Relaxed structures from a DFT study of CH2OH adsorbed on Si-terminated PtSi(011) (axes b < a < c)

They can include metastable forms and reference structures, such as a clean host or a free molecule. Learned potentials proposed many of the starting structures, and made any amorphous part.

A slab (CH3OPt48Si48), relaxed in rev-vdW-DF2 with the first 48 atoms held:
101
Lattice="13.2958 0 0 -5.9615 11.8844 0 0 0 25" pbc="T T F"
Si 6.135 1.099 6
Si 12.101 1.52 6
Si 1.321 4.07 6
Si 7.286 4.491 6
Si -3.494 7.041 6
Si 2.472 7.462 6
Si 4.988 10.012 6
Si -2.342 10.433 6
Pt 3.877 0.831 6.859
Pt 8.06 2.352 6.859
Pt -0.938 3.802 6.859
Pt 3.245 5.323 6.859
Pt 7.544 6.773 6.859
Pt -1.569 8.294 6.859
Pt 2.729 9.744 6.859
Pt 6.912 11.265 6.859
Pt 10.164 0.376 7.21
Pt 1.167 1.826 7.21
Pt 5.35 3.347 7.21
Pt 9.648 4.797 7.21
Pt 0.535 6.318 7.21
Pt 4.834 7.768 7.21
Pt -4.279 9.289 7.21
Pt 0.019 10.739 7.21
Si 7.906 0.108 8.069
Si 10.422 2.658 8.069
Si 3.091 3.079 8.069
Si 5.607 5.629 8.069
Si -1.723 6.051 8.069
Si 0.793 8.601 8.069
Si 6.758 9.022 8.069
Si -4.021 11.572 8.069
Si 4.608 0.151 9.099
Si 7.124 2.701 9.099
Si -0.206 3.122 9.099
Si 2.31 5.672 9.099
Si 8.275 6.093 9.099
Si -2.505 8.643 9.099
Si 3.461 9.065 9.099
Si 5.977 11.615 9.099
Pt 0.567 0.984 9.958
Pt 4.866 2.433 9.958
Pt 9.049 3.955 9.958
Pt 0.051 5.405 9.958
Pt 4.234 6.926 9.958
Pt 8.533 8.376 9.958
Pt -0.58 9.897 9.958
Pt 3.719 11.347 9.958
Pt 6.95 0.475 10.264
Pt 11.172 1.971 10.268
Pt 2.136 3.443 10.264
Pt 6.369 4.933 10.268
Pt -2.678 6.415 10.264
Pt 1.543 7.914 10.263
Pt 5.805 9.39 10.264
Pt -3.27 10.883 10.266
Si 2.844 1.3 11.123
Si 8.937 1.643 11.122
Si -1.975 4.274 11.119
Si 4.134 4.604 11.098
Si 6.53 7.242 11.101
Si -0.688 7.583 11.119
Si 1.693 10.217 11.125
Si 7.795 10.556 11.126
Si -0.452 1.226 12.291
Si 5.515 1.658 12.296
Si 8.019 4.21 12.289
Si 0.698 4.62 12.281
Si 3.213 7.172 12.289
Si 9.199 7.6 12.286
Si -1.587 10.146 12.292
Si 4.373 10.571 12.282
Pt 10.517 0.994 13.05
Pt 1.525 2.432 13.036
Pt 10.006 5.406 13.041
Pt 5.197 8.373 13.009
Pt 0.391 11.355 13.044
Pt 5.696 3.962 13.105
Pt 0.903 6.924 13.057
Pt -3.909 9.905 13.056
Pt 3.564 0.433 13.209
Pt 7.818 1.925 13.199
Pt -1.255 3.404 13.202
Pt 3.013 4.866 13.168
Pt 7.242 6.391 13.207
Pt -1.796 7.845 13.197
Pt 2.422 9.348 13.212
Pt 6.675 10.815 13.202
Si 4.963 6.135 14.112
Si 7.467 8.657 14.143
Si 1.282 0.177 14.168
Si 3.795 2.72 14.155
Si 9.761 3.157 14.17
Si -1.015 5.692 14.162
Si 0.14 9.09 14.168
Si 2.654 11.648 14.16
H 4.88 8.418 15.908
C 4.583 6.485 15.968
H 3.484 6.508 16.093
O 5.203 7.669 16.448
H 4.978 5.646 16.562

A slab (CH3OPt48Si48), relaxed in rev-vdW-DF2 with the first 48 atoms held:
101
Lattice="13.2958 0 0 -5.9615 11.8844 0 0 0 25" pbc="T T F"
Si 6.135 1.099 6
Si 12.101 1.52 6
Si 1.321 4.07 6
Si 7.286 4.491 6
Si -3.494 7.041 6
Si 2.472 7.462 6
Si 4.988 10.012 6
Si -2.342 10.433 6
Pt 3.877 0.831 6.859
Pt 8.06 2.352 6.859
Pt -0.938 3.802 6.859
Pt 3.245 5.323 6.859
Pt 7.544 6.773 6.859
Pt -1.569 8.294 6.859
Pt 2.729 9.744 6.859
Pt 6.912 11.265 6.859
Pt 10.164 0.376 7.21
Pt 1.167 1.826 7.21
Pt 5.35 3.347 7.21
Pt 9.648 4.797 7.21
Pt 0.535 6.318 7.21
Pt 4.834 7.768 7.21
Pt -4.279 9.289 7.21
Pt 0.019 10.739 7.21
Si 7.906 0.108 8.069
Si 10.422 2.658 8.069
Si 3.091 3.079 8.069
Si 5.607 5.629 8.069
Si -1.723 6.051 8.069
Si 0.793 8.601 8.069
Si 6.758 9.022 8.069
Si -4.021 11.572 8.069
Si 4.608 0.151 9.099
Si 7.124 2.701 9.099
Si -0.206 3.122 9.099
Si 2.31 5.672 9.099
Si 8.275 6.093 9.099
Si -2.505 8.643 9.099
Si 3.461 9.065 9.099
Si 5.977 11.615 9.099
Pt 0.567 0.984 9.958
Pt 4.866 2.433 9.958
Pt 9.049 3.955 9.958
Pt 0.051 5.405 9.958
Pt 4.234 6.926 9.958
Pt 8.533 8.376 9.958
Pt -0.58 9.897 9.958
Pt 3.719 11.347 9.958
Pt 6.953 0.477 10.264
Pt 11.173 1.97 10.266
Pt 2.136 3.446 10.264
Pt 6.357 4.942 10.268
Pt -2.678 6.414 10.265
Pt 1.555 7.904 10.268
Pt 5.804 9.386 10.264
Pt -3.271 10.884 10.263
Si 2.841 1.303 11.124
Si 8.943 1.643 11.126
Si -1.97 4.271 11.122
Si 4.123 4.614 11.122
Si 6.506 7.245 11.119
Si -0.681 7.575 11.097
Si 1.715 10.214 11.101
Si 7.794 10.554 11.119
Si -0.439 1.232 12.292
Si 5.521 1.657 12.282
Si 8.03 4.197 12.291
Si 0.701 4.629 12.296
Si 3.205 7.18 12.289
Si 9.18 7.591 12.281
Si -1.601 10.143 12.289
Si 4.386 10.571 12.286
Pt 1.539 2.441 13.044
Pt 5.703 3.965 13.049
Pt 10.007 5.403 13.036
Pt 5.192 8.377 13.04
Pt 0.383 11.344 13.01
Pt 10.534 0.991 13.056
Pt 0.882 6.933 13.103
Pt -3.912 9.895 13.057
Pt 3.57 0.435 13.212
Pt 7.822 1.901 13.203
Pt -1.25 3.404 13.209
Pt 3.004 4.895 13.199
Pt 7.228 6.375 13.202
Pt -1.8 7.837 13.168
Pt 2.428 9.361 13.206
Pt 6.686 10.816 13.197
Si 0.15 9.105 14.112
Si 2.653 11.627 14.143
Si 1.288 0.176 14.168
Si 3.802 2.735 14.159
Si 9.764 3.147 14.168
Si -1.018 5.691 14.154
Si 4.947 6.127 14.17
Si 7.467 8.662 14.162
H 0.096 11.38 15.928
C -0.221 9.449 15.971
H -1.319 9.488 16.101
O 0.419 10.622 16.455
H 0.164 8.602 16.56

A slab (CH3OPt48Si48), relaxed in rev-vdW-DF2 with the first 48 atoms held:
101
Lattice="13.2958 0 0 -5.9615 11.8844 0 0 0 25" pbc="T T F"
Si 6.135 1.099 6
Si 12.101 1.52 6
Si 1.321 4.07 6
Si 7.286 4.491 6
Si -3.494 7.041 6
Si 2.472 7.462 6
Si 4.988 10.012 6
Si -2.342 10.433 6
Pt 3.877 0.831 6.859
Pt 8.06 2.352 6.859
Pt -0.938 3.802 6.859
Pt 3.245 5.323 6.859
Pt 7.544 6.773 6.859
Pt -1.569 8.294 6.859
Pt 2.729 9.744 6.859
Pt 6.912 11.265 6.859
Pt 10.164 0.376 7.21
Pt 1.167 1.826 7.21
Pt 5.35 3.347 7.21
Pt 9.648 4.797 7.21
Pt 0.535 6.318 7.21
Pt 4.834 7.768 7.21
Pt -4.279 9.289 7.21
Pt 0.019 10.739 7.21
Si 7.906 0.108 8.069
Si 10.422 2.658 8.069
Si 3.091 3.079 8.069
Si 5.607 5.629 8.069
Si -1.723 6.051 8.069
Si 0.793 8.601 8.069
Si 6.758 9.022 8.069
Si -4.021 11.572 8.069
Si 4.608 0.151 9.099
Si 7.124 2.701 9.099
Si -0.206 3.122 9.099
Si 2.31 5.672 9.099
Si 8.275 6.093 9.099
Si -2.505 8.643 9.099
Si 3.461 9.065 9.099
Si 5.977 11.615 9.099
Pt 0.567 0.984 9.958
Pt 4.866 2.433 9.958
Pt 9.049 3.955 9.958
Pt 0.051 5.405 9.958
Pt 4.234 6.926 9.958
Pt 8.533 8.376 9.958
Pt -0.58 9.897 9.958
Pt 3.719 11.347 9.958
Pt 6.941 0.48 10.268
Pt 11.177 1.969 10.267
Pt 2.141 3.442 10.268
Pt 6.362 4.939 10.264
Pt -2.675 6.415 10.266
Pt 1.546 7.91 10.267
Pt 5.808 9.384 10.264
Pt -3.266 10.882 10.264
Si 2.849 1.297 11.12
Si 8.939 1.65 11.111
Si -1.967 4.273 11.123
Si 4.134 4.606 11.119
Si 6.513 7.242 11.12
Si -0.686 7.581 11.126
Si 1.689 10.219 11.088
Si 7.799 10.551 11.123
Si -0.432 1.222 12.286
Si 5.555 1.627 12.289
Si 8.058 4.202 12.287
Si 0.725 4.604 12.29
Si 3.248 7.144 12.278
Si 9.208 7.588 12.291
Si -1.566 10.129 12.294
Si 4.394 10.549 12.29
Pt 10.528 0.973 13.042
Pt 1.558 2.417 13.045
Pt 5.734 3.939 13.041
Pt 0.918 6.906 13.042
Pt -3.897 9.898 13.044
Pt 10.034 5.405 13.053
Pt 5.212 8.367 13.059
Pt 2.431 9.319 13.149
Pt 0.419 11.323 13.098
Pt 3.602 0.423 13.196
Pt 7.85 1.914 13.209
Pt -1.236 3.387 13.198
Pt 3.033 4.859 13.202
Pt 7.245 6.368 13.196
Pt -1.783 7.838 13.213
Pt 6.693 10.815 13.208
Si 0.165 9.078 14.142
Si 2.674 11.628 14.117
Si 1.311 0.169 14.153
Si 3.831 2.71 14.169
Si 9.779 3.145 14.151
Si -0.992 5.68 14.17
Si 4.971 6.098 14.166
Si 7.487 8.658 14.164
C 3.031 11.339 15.989
H 4.114 11.144 16.099
H 2.48 9.467 16.176
H 8.759 0.391 16.519
O 2.233 10.321 16.578

A slab (CH3OPt48Si48), relaxed in rev-vdW-DF2 with the first 48 atoms held:
101
Lattice="13.2958 0 0 -5.9615 11.8844 0 0 0 25" pbc="T T F"
Si 6.135 1.099 6
Si 12.101 1.52 6
Si 1.321 4.07 6
Si 7.286 4.491 6
Si -3.494 7.041 6
Si 2.472 7.462 6
Si 4.988 10.012 6
Si -2.342 10.433 6
Pt 3.877 0.831 6.859
Pt 8.06 2.352 6.859
Pt -0.938 3.802 6.859
Pt 3.245 5.323 6.859
Pt 7.544 6.773 6.859
Pt -1.569 8.294 6.859
Pt 2.729 9.744 6.859
Pt 6.912 11.265 6.859
Pt 10.164 0.376 7.21
Pt 1.167 1.826 7.21
Pt 5.35 3.347 7.21
Pt 9.648 4.797 7.21
Pt 0.535 6.318 7.21
Pt 4.834 7.768 7.21
Pt -4.279 9.289 7.21
Pt 0.019 10.739 7.21
Si 7.906 0.108 8.069
Si 10.422 2.658 8.069
Si 3.091 3.079 8.069
Si 5.607 5.629 8.069
Si -1.723 6.051 8.069
Si 0.793 8.601 8.069
Si 6.758 9.022 8.069
Si -4.021 11.572 8.069
Si 4.608 0.151 9.099
Si 7.124 2.701 9.099
Si -0.206 3.122 9.099
Si 2.31 5.672 9.099
Si 8.275 6.093 9.099
Si -2.505 8.643 9.099
Si 3.461 9.065 9.099
Si 5.977 11.615 9.099
Pt 0.567 0.984 9.958
Pt 4.866 2.433 9.958
Pt 9.049 3.955 9.958
Pt 0.051 5.405 9.958
Pt 4.234 6.926 9.958
Pt 8.533 8.376 9.958
Pt -0.58 9.897 9.958
Pt 3.719 11.347 9.958
Pt 6.951 0.475 10.27
Pt 11.174 1.971 10.266
Pt 2.136 3.446 10.265
Pt 6.358 4.943 10.267
Pt -2.678 6.413 10.264
Pt 1.557 7.904 10.269
Pt 5.803 9.386 10.264
Pt -3.272 10.885 10.262
Si 2.841 1.303 11.123
Si 8.943 1.643 11.124
Si -1.97 4.272 11.127
Si 4.124 4.613 11.121
Si 6.506 7.245 11.119
Si -0.682 7.578 11.086
Si 1.708 10.215 11.11
Si 7.793 10.555 11.119
Si -0.44 1.236 12.292
Si 5.526 1.647 12.286
Si 8.032 4.197 12.292
Si 0.701 4.627 12.296
Si 3.211 7.179 12.285
Si 9.176 7.591 12.279
Si -1.6 10.147 12.287
Si 4.385 10.573 12.286
Pt 1.54 2.441 13.046
Pt 5.704 3.962 13.045
Pt 10.006 5.403 13.04
Pt 5.195 8.377 13.041
Pt 0.388 11.33 13.048
Pt 10.534 0.995 13.054
Pt 0.888 6.933 13.096
Pt -1.805 7.838 13.147
Pt -3.913 9.897 13.053
Pt 3.571 0.434 13.208
Pt 7.822 1.898 13.199
Pt -1.248 3.408 13.215
Pt 3.006 4.894 13.198
Pt 7.226 6.375 13.203
Pt 2.438 9.357 13.204
Pt 6.684 10.819 13.196
Si -1.018 5.709 14.15
Si 0.146 9.093 14.104
Si 1.288 0.175 14.165
Si 3.806 2.734 14.156
Si 9.763 3.145 14.171
Si 4.949 6.125 14.171
Si 7.467 8.664 14.16
Si 2.666 11.633 14.154
C -0.113 9.136 16.009
H -1.108 9.543 16.241
H 0.807 7.433 16.357
H 0.649 9.819 16.432
O -0.053 7.835 16.584

A slab (CH3OPt48Si48), relaxed in rev-vdW-DF2 with the first 48 atoms held:
101
Lattice="13.2958 0 0 -5.9615 11.8844 0 0 0 25" pbc="T T F"
Si 6.135 1.099 6
Si 12.101 1.52 6
Si 1.321 4.07 6
Si 7.286 4.491 6
Si -3.494 7.041 6
Si 2.472 7.462 6
Si 4.988 10.012 6
Si -2.342 10.433 6
Pt 3.877 0.831 6.859
Pt 8.06 2.352 6.859
Pt -0.938 3.802 6.859
Pt 3.245 5.323 6.859
Pt 7.544 6.773 6.859
Pt -1.569 8.294 6.859
Pt 2.729 9.744 6.859
Pt 6.912 11.265 6.859
Pt 10.164 0.376 7.21
Pt 1.167 1.826 7.21
Pt 5.35 3.347 7.21
Pt 9.648 4.797 7.21
Pt 0.535 6.318 7.21
Pt 4.834 7.768 7.21
Pt -4.279 9.289 7.21
Pt 0.019 10.739 7.21
Si 7.906 0.108 8.069
Si 10.422 2.658 8.069
Si 3.091 3.079 8.069
Si 5.607 5.629 8.069
Si -1.723 6.051 8.069
Si 0.793 8.601 8.069
Si 6.758 9.022 8.069
Si -4.021 11.572 8.069
Si 4.608 0.151 9.099
Si 7.124 2.701 9.099
Si -0.206 3.122 9.099
Si 2.31 5.672 9.099
Si 8.275 6.093 9.099
Si -2.505 8.643 9.099
Si 3.461 9.065 9.099
Si 5.977 11.615 9.099
Pt 0.567 0.984 9.958
Pt 4.866 2.433 9.958
Pt 9.049 3.955 9.958
Pt 0.051 5.405 9.958
Pt 4.234 6.926 9.958
Pt 8.533 8.376 9.958
Pt -0.58 9.897 9.958
Pt 3.719 11.347 9.958
Pt 6.953 0.473 10.265
Pt 11.175 1.968 10.266
Pt 2.141 3.44 10.265
Pt 6.362 4.939 10.264
Pt -2.688 6.423 10.27
Pt 1.548 7.914 10.261
Pt 5.809 9.384 10.268
Pt -3.266 10.88 10.263
Si 2.849 1.298 11.117
Si 8.943 1.64 11.122
Si -1.979 4.277 11.094
Si 4.132 4.608 11.125
Si 6.517 7.239 11.119
Si -0.692 7.594 11.113
Si 1.7 10.216 11.121
Si 7.802 10.548 11.118
Si -0.418 1.204 12.278
Si 5.541 1.646 12.292
Si 8.068 4.186 12.297
Si 0.729 4.608 12.288
Si 3.241 7.164 12.284
Si 9.226 7.568 12.288
Si -1.57 10.142 12.289
Si 4.394 10.544 12.289
Pt 10.549 0.964 13.035
Pt 5.734 3.955 13.047
Pt 0.902 6.921 13.018
Pt 5.229 8.359 13.045
Pt -3.895 9.881 13.042
Pt 1.542 2.429 13.064
Pt 10.049 5.382 13.105
Pt 0.407 11.346 13.052
Pt 3.577 0.425 13.195
Pt 7.848 1.894 13.209
Pt -1.236 3.38 13.154
Pt 3.029 4.872 13.206
Pt 7.272 6.364 13.194
Pt -1.779 7.857 13.22
Pt 2.434 9.329 13.195
Pt 6.702 10.802 13.201
Si 9.794 3.125 14.149
Si -0.984 5.696 14.115
Si 1.304 0.157 14.166
Si 3.823 2.712 14.166
Si 4.982 6.112 14.153
Si 7.5 8.651 14.168
Si 0.156 9.084 14.15
Si 2.679 11.622 14.17
H 0.612 3.796 15.601
C -0.541 5.354 15.956
O 0.669 4.625 16.119
H -1.409 4.845 16.421
H -0.398 6.322 16.46
